Relaxed structures from a DFT study of these cases:
- tricarbonyl(trimethylenemethane)ruthenium adsorbed on a full inhibitor layer of butyl(dimethylamino)dimethylsilane (bound by SiMe2(nBu)(NMe2) + H* → SiC6H15* + C2H7N; 0.7 per nm²) on methylated amorphous SiO2 (a model of SiOCH), with 2.8 Si-CH3 and 1.4 OH per nm²
- the reaction O-H* + Ru(tmm)(CO)3 → O-Ru(CO)3(tmm·H)* (Ru(tmm)(CO)3 = tricarbonyl(trimethylenemethane)ruthenium) at a full inhibitor layer of butyl(dimethylamino)dimethylsilane (bound by SiMe2(nBu)(NMe2) + H* → SiC6H15* + C2H7N; 0.7 per nm²) on methylated amorphous SiO2 (a model of SiOCH), with 2.8 Si-CH3 and 1.4 OH per nm²
- the reaction Ru(tmm)(CO)3 → Ru(tmm)(CO)2* + CO (Ru(tmm)(CO)3 = tricarbonyl(trimethylenemethane)ruthenium) at a full inhibitor layer of butyl(dimethylamino)dimethylsilane (bound by SiMe2(nBu)(NMe2) + H* → SiC6H15* + C2H7N; 0.7 per nm²) on methylated amorphous SiO2 (a model of SiOCH), with 2.8 Si-CH3 and 1.4 OH per nm²

They can include metastable forms and reference structures, such as a clean host or a free molecule. Learned potentials proposed many of the starting structures, and made any amorphous part.

A slab (C17H40O59RuSi30), relaxed in r2SCAN+rVV10 with the first 34 atoms held:
147
Lattice="12.0481 0 0 -0.1842 12.0409 0 0 0 27.5" pbc="T T F"
H 6.495 8.504 6
H 1.397 2.37 6.221
H 5.891 4.253 6.189
H 11.44 11.547 6.235
O 0.269 11.591 6.618
O 0.771 2.226 6.933
O 8.161 3.645 7.092
H 10.633 4.226 7.212
Si 6.606 3.958 7.436
Si 6.571 8.685 7.449
Si 0.771 0.764 7.654
O 7.192 10.182 7.743
H 2.94 4.14 7.884
Si 9.444 3.98 8.027
O 5.941 2.668 8.148
O 7.549 7.546 8.092
O 5.076 8.57 8.086
O 2.237 0.405 8.21
O 6.488 5.182 8.481
O 9.145 0.083 8.704
O 11.695 0.874 8.784
O 9.067 5.368 8.81
O 3.884 10.753 8.875
O 9.703 2.679 8.951
Si 7.654 6.183 8.968
Si 7.948 10.878 9
Si 3.326 0.06 9.347
Si 10.2 1.178 9.301
Si 4.285 9.267 9.312
O 8.806 9.659 9.647
O 2.968 8.441 9.835
O 6.863 11.426 10.101
O 5.329 9.28 10.562
O 2.308 11.819 10.685
Si 3.017 4.3 9.332
O 3.013 5.894 9.478
O 4.473 1.164 9.662
Si 5.368 2.514 9.671
O 4.386 3.746 9.99
O 1.804 3.599 10.149
O 7.31 6.466 10.512
Si 2.843 7.027 10.586
O 6.536 2.623 10.813
O 10.327 1.086 10.903
Si 9.206 9.489 11.211
O 1.399 6.801 11.291
O 11.732 3.256 11.538
O 10.68 10.057 11.463
O 4.123 7.042 11.596
Si 1.303 3.319 11.667
O 9.029 7.974 11.721
Si 7.088 11.469 11.713
Si 10.469 2.334 11.925
O 9.04 3.154 11.869
Si 7.689 7.086 11.945
Si 4.976 8.4 11.921
Si 7.58 2.41 12.041
Si 2.035 0.302 12.143
O 7.936 0.844 12.064
O 8.167 10.349 12.092
O 1.988 1.937 12.211
O 0.346 11.841 12.364
O 6.416 7.95 12.506
O 1.679 4.586 12.637
O 5.851 11.279 12.741
Si 1.148 6.131 12.756
Si 11.435 10.623 12.774
O 4.013 9.261 12.891
O 8.02 5.945 13.012
O 0.266 9.36 13.262
O 2.798 11.635 13.262
O 10.762 1.826 13.415
O 11.694 6.134 13.371
O 7.07 2.745 13.544
O 1.92 7.192 13.738
H 9.263 3.88 13.761
O 10.389 11.249 13.857
Si 3.377 10.287 13.971
Si 1.12 8.501 14.335
H 7.142 9.113 14.324
H 3.581 2.995 14.404
Si 6.003 11.222 14.401
Si 10.329 0.704 14.497
O 9.192 4.283 14.636
Si 8.507 5.766 14.559
H 8.314 10.365 14.719
O 8.78 1.009 14.844
O 6.25 0.692 14.943
Si 7.38 1.857 14.918
Si 11.282 6.516 14.943
O 9.689 6.836 14.933
O 2.25 9.532 14.862
C 7.299 10.025 14.901
O 4.566 10.684 15.005
H 1.449 1.853 15.099
H 2.558 4.113 15.3
C 3.128 3.185 15.38
H 6.249 5.394 15.406
O 0.043 7.893 15.373
H 6.754 7.073 15.563
H 11.497 4.205 15.744
C 7.085 6.039 15.681
O 11.244 0.863 15.788
H 2.852 1.107 15.833
C 2.25 2.024 15.826
C 4.073 7.295 15.839
H 7.181 9.778 15.952
H 3.931 3.351 16.103
C 11.79 5.191 16.106
H 0.825 5.214 16.243
C 7.207 2.782 16.488
H 6.296 3.38 16.497
O 3.464 6.66 16.545
H 8.061 3.418 16.705
H 7.328 5.876 16.731
H 11.535 10.092 17.025
H 11.337 5.348 17.088
C 1.65 2.234 17.218
H 0.856 2.985 17.162
H 7.105 2.042 17.285
H 9.84 10.49 17.314
Si 11.424 0.487 17.393
H 6.542 8.415 17.388
H 7.604 10.773 17.545
H 1.794 0.109 17.596
Ru 4.68 10.626 17.591
C 10.865 10.72 17.616
C 2.941 9.898 17.679
C 4.525 0.426 17.769
C 1.123 0.934 17.853
H 2.42 2.664 17.862
O 1.925 9.422 17.937
H 9.186 1.304 18.046
O 4.502 1.531 18.093
C 5.831 8.751 18.132
H 10.379 2.598 18.164
C 10.211 1.533 18.344
C 6.818 10.99 18.255
H 5.23 7.975 18.59
H 10.975 10.417 18.66
H 6.94 11.913 18.811
H 1.154 1.004 18.947
C 6.118 9.922 18.891
H 10.293 1.357 19.419
C 5.001 10.38 19.681
H 4.351 9.642 20.136
H 5.101 11.309 20.23

A slab (C16H40O58RuSi30), relaxed in r2SCAN+rVV10 with the first 34 atoms held:
145
Lattice="12.0481 0 0 -0.1842 12.0409 0 0 0 27.5" pbc="T T F"
H 6.495 8.504 6
H 1.397 2.37 6.221
H 5.891 4.253 6.189
H 11.44 11.547 6.235
O 0.269 11.591 6.618
O 0.771 2.226 6.933
O 8.161 3.645 7.092
H 10.633 4.226 7.212
Si 6.606 3.958 7.436
Si 6.571 8.685 7.449
Si 0.771 0.764 7.654
O 7.192 10.182 7.743
H 2.94 4.14 7.884
Si 9.444 3.98 8.027
O 5.941 2.668 8.148
O 7.549 7.546 8.092
O 5.076 8.57 8.086
O 2.237 0.405 8.21
O 6.488 5.182 8.481
O 9.145 0.083 8.704
O 11.695 0.874 8.784
O 9.067 5.368 8.81
O 3.884 10.753 8.875
O 9.703 2.679 8.951
Si 7.654 6.183 8.968
Si 7.948 10.878 9
Si 3.326 0.06 9.347
Si 10.2 1.178 9.301
Si 4.285 9.267 9.312
O 8.806 9.659 9.647
O 2.968 8.441 9.835
O 6.863 11.426 10.101
O 5.329 9.28 10.562
O 2.308 11.819 10.685
Si 3.013 4.298 9.333
O 3 5.892 9.482
O 4.472 1.165 9.663
Si 5.367 2.516 9.67
O 4.385 3.749 9.988
O 1.805 3.59 10.151
O 7.303 6.471 10.509
Si 2.842 7.028 10.59
O 6.535 2.628 10.812
O 10.324 1.084 10.904
Si 9.214 9.489 11.209
O 1.404 6.807 11.309
O 11.731 3.253 11.539
O 10.691 10.045 11.469
O 4.131 7.039 11.59
Si 1.302 3.313 11.669
O 9.028 7.975 11.719
Si 7.092 11.468 11.712
Si 10.466 2.332 11.927
O 9.039 3.153 11.873
Si 7.688 7.088 11.94
Si 4.98 8.397 11.919
Si 7.576 2.413 12.041
Si 2.034 0.296 12.145
O 7.928 0.847 12.065
O 8.182 10.359 12.088
O 1.986 1.932 12.217
O 0.349 11.831 12.37
O 6.421 7.956 12.509
O 1.677 4.58 12.64
O 5.862 11.26 12.746
Si 1.151 6.126 12.77
Si 11.438 10.613 12.786
O 4.015 9.248 12.896
O 8.017 5.938 12.997
O 0.27 9.353 13.28
O 2.8 11.628 13.264
O 10.763 1.823 13.416
O 11.693 6.13 13.378
O 7.063 2.747 13.544
H 9.246 3.887 13.78
O 1.925 7.175 13.761
O 10.387 11.245 13.862
Si 3.376 10.278 13.971
H 7.468 9.29 14.152
H 3.5 3.141 14.447
Si 1.125 8.487 14.351
Si 6.01 11.213 14.406
Si 10.325 0.701 14.497
Si 8.484 5.779 14.552
O 9.168 4.297 14.651
O 8.777 1.016 14.84
O 6.247 0.687 14.938
Si 7.373 1.858 14.916
Si 11.262 6.515 14.943
O 9.67 6.848 14.92
O 2.26 9.516 14.868
C 7.319 10.033 14.931
O 4.572 10.667 15.001
H 1.363 2.015 15.138
H 8.281 10.5 15.129
C 3.08 3.292 15.444
H 2.537 4.239 15.429
H 6.216 5.395 15.368
O 0.036 7.882 15.381
H 6.684 7.088 15.477
C 7.034 6.065 15.638
H 11.54 4.194 15.701
O 11.235 0.865 15.792
H 2.763 1.202 15.802
H 6.984 9.52 15.829
C 2.182 2.132 15.854
C 11.733 5.183 16.117
H 3.907 3.396 16.151
H 0.743 5.264 16.369
C 7.193 2.786 16.483
H 6.276 3.375 16.486
H 8.04 3.433 16.695
H 7.254 5.943 16.699
H 11.168 5.276 17.047
H 11.489 10.107 16.977
H 7.097 2.052 17.285
C 1.621 2.284 17.271
H 0.831 3.041 17.271
H 6.386 8.312 17.348
Si 11.413 0.498 17.399
H 9.822 10.508 17.398
H 7.54 10.608 17.476
H 1.789 0.153 17.593
C 2.875 9.921 17.646
Ru 4.627 10.613 17.553
C 10.868 10.728 17.625
C 4.517 0.42 17.728
C 1.105 0.962 17.867
H 2.414 2.681 17.91
O 1.856 9.455 17.91
H 9.164 1.293 18.036
O 4.506 1.528 18.045
C 5.688 8.685 18.087
H 10.344 2.598 18.18
C 6.781 10.872 18.2
C 10.184 1.53 18.346
H 5.048 7.939 18.542
H 11.054 10.408 18.653
C 6.035 9.841 18.845
H 6.961 11.787 18.753
H 1.133 1.006 18.963
H 10.257 1.341 19.42
C 4.947 10.351 19.643
H 4.266 9.645 20.103
H 5.094 11.275 20.19
